Relaxed structures: amorphous Co66Y20Hf14

A learned potential made each cell by melting and quenching, and DFT then relaxed it at 0 K.

A cell of the glass, with its volume free (66 Co, 14 Hf and 20 Y atoms), relaxed in r2SCAN:
100
Lattice="11.6913 0 0 0 11.6913 0 0 0 11.6913" pbc="T T T"
Co 8.949 7.069 0.543
Hf 6.352 7.405 0.526
Y 3.649 9.322 0.663
Co 10.354 9.314 0.815
Co 9.184 4.303 0.913
Hf 11.409 5.827 0.994
Co 6.524 9.872 1.071
Co 9.895 2.153 1.193
Co 2.512 6.64 1.434
Co 0.702 8.409 1.369
Co 0.192 3.201 1.631
Y 4.97 4.424 1.629
Hf 8.649 11.434 1.562
Y 0.465 11.261 2.041
Y 5.337 0.322 2.14
Co 8.433 8.79 2.052
Y 2.64 2.009 2.228
Co 1.751 4.689 2.701
Co 10.38 7.649 2.726
Y 8.017 6.014 2.973
Co 6.344 8.475 3.053
Co 2.204 8.927 3.144
Co 0.927 6.879 3.246
Co 10.319 1.453 3.282
Y 7.772 2.471 3.374
Co 9.909 10.33 3.353
Co 7.249 10.578 3.602
Hf 10.629 4.126 3.656
Y 3.883 6.639 3.812
Co 4.97 2.556 3.875
Co 1.053 2.955 4.227
Hf 0.038 9.125 4.421
Co 3.277 3.824 4.502
Co 8.851 0.234 4.738
Co 3.159 1.09 4.843
Co 10.621 6.527 4.81
Y 4.701 9.79 4.79
Co 5.899 0.748 4.868
Co 2.192 10.649 4.9
Co 6.217 7.299 5.142
Y 8.617 8.475 5.18
Hf 1.207 5.415 5.408
Y 0.035 0.741 5.535
Co 8.883 5.126 5.535
Co 2.177 8.141 5.452
Y 6.035 4.549 5.611
Co 9.356 2.805 5.682
Co 7.152 10.833 6.02
Co 2.115 2.858 6.343
Co 4.469 2.257 6.465
Co 11.411 3.388 6.59
Co 11.249 8.008 6.576
Hf 7.387 1.548 6.763
Co 3.418 4.855 6.77
Co 4.454 7.102 6.763
Co 1.008 9.856 6.914
Co 5.152 11.44 7.028
Co 7.478 6.621 7.171
Co 3.443 9.39 7.194
Hf 2.732 0.349 7.326
Y 9.534 10.738 7.481
Hf 6.298 8.907 7.722
Y 10.446 5.794 7.783
Hf 1.825 7.234 7.816
Co 10.065 1.864 7.902
Co 5.189 3.897 8.125
Co 1.305 4.444 8.123
Co 9.143 8.081 8.12
Co 0.8 2.035 8.315
Co 0.437 11.441 8.519
Co 3.047 2.94 8.658
Y 7.899 4.041 8.693
Co 11.417 8.905 8.75
Co 6.885 11.148 8.702
Hf 5.247 1.492 9.062
Co 3.292 5.451 9.073
Co 4.316 10.531 9.128
Co 8.3 1.158 9.178
Hf 5.685 6.341 9.173
Co 2.045 9.753 9.175
Co 3.883 8.14 9.254
Co 8.099 6.884 9.76
Co 0.394 5.658 9.88
Y 10.937 3.211 10.332
Co 5.803 9.133 10.361
Co 5.158 4.084 10.467
Y 2.283 0.567 10.578
Co 10.712 7.697 10.609
Y 10.397 0.141 10.671
Co 9.695 5.51 10.66
Hf 8.41 9.227 10.652
Hf 1.712 7.482 10.769
Co 0.42 9.754 10.936
Co 7.341 11.453 10.995
Co 5.063 11.523 11.103
Y 2.29 4.167 11.291
Co 7.183 5.208 11.385
Co 4.099 6.512 11.4
Co 4.441 2.102 11.469
Y 7.315 2.399 11.601

A cell of the glass, with its volume free (66 Co, 14 Hf and 20 Y atoms), relaxed in r2SCAN:
100
Lattice="11.6963 0 0 0 11.6963 0 0 0 11.6963" pbc="T T T"
Co 7.33 5.119 0.145
Co 3.773 9.892 0.078
Hf 7.708 10.717 0.54
Co 5.6 8.636 0.685
Co 3.43 4.85 0.753
Co 9.125 4.072 0.9
Co 9.471 8.967 0.91
Co 5.242 11.392 1.003
Co 9.137 6.523 1.209
Hf 7.044 2.094 1.28
Co 11.572 0.898 1.399
Co 5.589 4.332 1.407
Co 11.189 5.548 1.353
Co 4.018 2.473 1.65
Co 1.739 9.351 1.574
Hf 2.44 0.207 1.784
Co 4.983 6.709 2.042
Co 7.428 7.99 2.023
Co 11.412 10.352 1.951
Co 10.072 2.43 2.068
Co 11.217 7.919 2.136
Co 9.331 0.167 2.224
Y 2.044 6.587 2.314
Y 1.167 3.374 2.428
Hf 4.072 9.345 2.822
Co 6.557 9.925 2.885
Co 4.842 0.54 3.077
Y 7.26 5.176 3.124
Co 10.166 4.477 3.158
Co 4.025 4.632 3.192
Co 7.217 0.323 3.268
Hf 9.282 9.536 3.419
Co 5.566 2.818 3.456
Co 9.572 6.879 3.49
Co 0.021 5.991 4.135
Co 3.989 7.027 4.129
Y 11.594 0.467 4.289
Y 0.969 8.89 4.293
Co 2.676 11.105 4.319
Y 8.699 2.393 4.458
Co 2.272 4.875 4.669
Y 6.572 7.859 4.875
Y 3.139 2.146 5
Co 9.042 5.205 5.246
Co 6.199 1.65 5.273
Co 10.725 10.088 5.626
Co 6.575 3.89 5.69
Co 3.354 8.474 5.767
Y 4.948 10.902 5.781
Co 1.577 6.6 5.924
Y 8.263 11.124 5.916
Y 11.611 3.847 5.971
Hf 4.47 5.476 5.97
Y 10.185 7.518 6.235
Co 1.634 10.817 6.397
Co 8.614 3.635 6.941
Co 0.333 0.99 7.108
Co 5.095 7.858 7.249
Co 1.108 8.69 7.182
Co 9.78 1.458 7.25
Co 7.397 1.651 7.284
Co 2.604 4.651 7.393
Co 2.857 0.664 7.568
Y 4.917 2.746 7.698
Co 2.832 7.23 7.853
Y 7.065 5.927 8.001
Hf 10.816 10.338 8.053
Co 9.624 5.295 8.157
Hf 6.983 9.234 8.323
Co 5.98 0.118 8.449
Co 10.722 3.297 8.507
Y 3.524 9.798 8.604
Hf 1.588 2.623 8.812
Y 0.482 5.967 8.763
Co 4.413 5.967 8.855
Co 9.597 7.451 8.995
Co 1.176 11.455 9.142
Hf 8.465 0.161 9.345
Co 10.919 1.208 9.395
Co 0.851 8.949 9.444
Co 2.75 4.79 9.847
Co 5.336 8.002 9.843
Y 8.221 3.211 9.852
Co 9.091 9.5 9.93
Co 5.866 10.269 10.416
Y 3.675 0.688 10.482
Co 9.614 5.586 10.582
Co 6.478 0.939 10.655
Y 5.041 3.598 10.698
Y 2.795 7.438 10.957
Hf 7.721 7.638 10.996
Co 0.953 1.153 11.17
Hf 11.166 3.318 11.196
Co 1.608 10.316 11.184
Hf 10.748 10.892 11.209
Hf 11.104 7.687 11.259
Co 5.322 6.257 11.434
Co 2.316 2.911 11.626
Co 1.199 5.141 11.6
Co 9.289 1.346 11.682

A cell of the glass, with its volume free (66 Co, 14 Hf and 20 Y atoms), relaxed in r2SCAN:
100
Lattice="11.7032 0 0 0 11.7032 0 0 0 11.7032" pbc="T T T"
Co 3.826 3.959 0.079
Co 0.535 6.261 0.176
Co 9.379 0.829 0.406
Y 3.615 8.853 0.459
Y 5.529 1.632 0.643
Co 10.686 4.69 0.577
Y 8.071 6.378 0.622
Co 6.176 4.309 0.664
Co 1.756 4.46 1.074
Y 2.518 0.005 1.19
Co 5.848 10.567 1.339
Co 11.348 11.205 1.447
Hf 0.083 2.233 1.456
Y 8.916 9.647 1.627
Hf 4.51 6.048 1.696
Co 10.943 7.17 1.912
Y 8.649 3.264 1.968
Co 6.057 8.277 1.982
Co 7.557 0.365 2.116
Co 2.929 2.544 2.102
Co 1.669 6.876 2.058
Co 4.97 3.616 2.594
Co 9.712 0.568 2.723
Co 4.256 9.929 2.935
Co 4.7 0.623 3.065
Co 6.677 5.106 3.093
Co 2.594 4.667 3.175
Hf 11.6 4.851 3.211
Hf 1.207 9.281 3.162
Co 3.597 7.689 3.285
Co 0.129 0.215 3.647
Co 1.317 2.424 3.863
Y 8.738 6.934 4.006
Co 10.484 2.381 4.05
Co 5.879 7.447 4.121
Co 11.51 7.395 4.143
Y 6.673 2.315 4.349
Y 6.723 10.466 4.325
Co 3.749 2.602 4.357
Hf 2.633 0.132 4.504
Co 9.223 4.329 4.542
Co 1.949 6.417 4.598
Hf 4.52 5.357 4.75
Co 8.967 0.601 4.869
Y 10.242 9.832 5.06
Co 2.139 4.148 5.436
Co 7.082 5.162 5.436
Co 1.173 10.057 5.565
Co 4.921 0.673 5.663
Co 0.053 3.156 5.745
Y 3.8 8.815 5.723
Co 1.023 7.886 6.109
Co 2.455 1.855 6.344
Y 8.917 2.909 6.628
Y 11.229 5.567 6.573
Hf 6.934 8.017 6.632
Y 11.62 0.672 6.736
Co 8.647 6.093 6.84
Co 5.932 10.332 6.947
Co 8.52 11.258 6.86
Co 5.167 6.281 6.966
Co 6.719 0.889 7.185
Y 4.71 3.133 7.233
Hf 2.64 6 7.419
Co 1.375 3.662 7.654
Co 6.951 5.152 7.871
Hf 3.968 11.599 7.872
Y 9.953 8.133 8.126
Y 1.333 9.425 8.369
Co 10.945 2.911 8.472
Co 9.992 10.717 8.51
Co 2.069 1.722 8.637
Co 7.123 3.038 8.662
Y 4.658 8.428 8.973
Hf 7.316 10.196 9.027
Co 4.799 5.504 9.074
Co 0.605 6.642 9.207
Hf 8.891 1.196 9.298
Co 7.468 7.132 9.342
Co 3.023 3.84 9.43
Hf 9.254 4.738 9.42
Co 6.158 1.059 9.5
Co 3.857 1.466 10.072
Co 5.303 3.287 10.11
Co 2.854 11.071 10.148
Y 0.211 0.628 10.299
Hf 0.586 4.008 10.275
Co 6.767 5.053 10.251
Co 10.394 6.771 10.62
Co 5.1 10.964 10.646
Hf 2.811 6.12 10.655
Co 8.837 8.592 10.677
Co 9.712 10.656 10.779
Co 7.68 2.952 10.943
Co 10.023 2.851 11.124
Co 5.417 6.819 11.161
Co 7.421 11.463 11.331
Co 2.235 2.284 11.409
Co 6.539 8.866 11.361
Y 0.194 8.987 11.452

A cell of the glass, with its volume free (66 Co, 14 Hf and 20 Y atoms), relaxed in r2SCAN:
100
Lattice="11.6984 0 0 0 11.6984 0 0 0 11.6984" pbc="T T T"
Y 5.831 2.596 0.148
Y 1.635 8.122 0.239
Co 9.897 8.203 0.229
Co 8.113 4.287 0.295
Co 1.541 11.016 0.269
Co 6.248 7.724 0.44
Co 8.179 6.57 0.636
Co 5.977 5.429 1.027
Hf 9.034 1.516 1.157
Hf 10.697 10.41 1.302
Hf 0.125 3.098 1.472
Co 4.233 0.05 1.594
Co 6.583 0.403 1.771
Y 2.883 5.125 1.835
Co 3.033 9.843 1.927
Co 4.391 7.594 1.962
Co 7.175 2.965 2.175
Co 8.576 8.427 2.163
Hf 1.674 0.752 2.427
Hf 5.941 9.734 2.577
Y 9.169 4.777 2.729
Co 8.463 10.939 2.675
Co 0.941 10.039 2.833
Co 10.727 0.648 2.932
Co 6.647 7.255 2.954
Y 11.234 7.426 2.983
Co 2.457 8.029 3.275
Y 4.664 1.702 3.618
Co 0.408 4.695 3.708
Y 5.811 4.696 3.678
Co 1.997 2.974 3.903
Co 10.362 10.011 3.859
Y 8.042 1.435 4.237
Co 8.087 9.307 4.291
Co 4.235 6.818 4.436
Co 8.679 7.002 4.486
Y 3.338 10.511 4.468
Hf 11.23 2.415 4.594
Co 3.196 4.739 4.693
Co 1.661 6.428 4.743
Co 0.491 11.574 4.695
Co 0.715 9.022 4.941
Co 5.5 8.684 4.962
Co 6.305 10.865 4.957
Co 10.732 5.646 5.357
Co 6.675 6.634 5.407
Co 2.062 1.373 5.498
Co 10.113 8.386 5.554
Co 2.976 8.196 5.888
Co 5.992 2.39 6.046
Y 8.202 4.417 6.007
Co 3.747 3.053 6.134
Y 9.848 11.261 6.316
Co 5.213 4.947 6.448
Co 4.232 0.686 6.533
Hf 1.235 4.069 6.514
Hf 7.444 8.695 6.776
Co 3.081 5.95 6.86
Hf 0.529 7.277 6.882
Co 4.715 9.954 6.856
Co 5.044 7.392 6.965
Co 8.141 2.07 7.072
Co 10.328 2.783 7.142
Co 0.331 1.343 7.158
Co 9.227 6.658 7.188
Y 1.534 10.489 7.173
Hf 6.654 0.064 7.375
Co 10.91 4.983 7.738
Co 10.007 8.836 7.792
Co 2.551 1.664 7.898
Co 6.808 6.123 7.983
Y 5.526 2.892 8.576
Co 2.981 3.828 8.553
Hf 3.404 8.32 8.665
Co 8.306 10.148 8.683
Co 4.026 11.419 8.708
Co 4.539 5.746 8.779
Co 5.987 9.723 8.905
Co 10.802 6.849 9.06
Co 0.954 0.554 9.328
Y 8.671 4.39 9.254
Co 0.94 8.238 9.272
Hf 1.72 5.809 9.364
Y 9.142 1.105 9.474
Hf 0.241 3.016 9.476
Hf 8.372 7.627 9.735
Co 5.793 7.657 9.682
Co 6.027 0.282 9.899
Co 2.149 10.342 9.897
Y 10.954 10.053 9.974
Co 6.277 5.452 10.444
Co 3.916 4.534 10.735
Y 2.916 1.564 10.922
Co 1.667 4.119 11.248
Co 4.282 6.738 11.274
Y 4.466 9.936 11.299
Co 10.077 3.174 11.386
Y 10.907 5.709 11.488
Y 7.75 10.253 11.548
Co 11.517 0.936 11.57
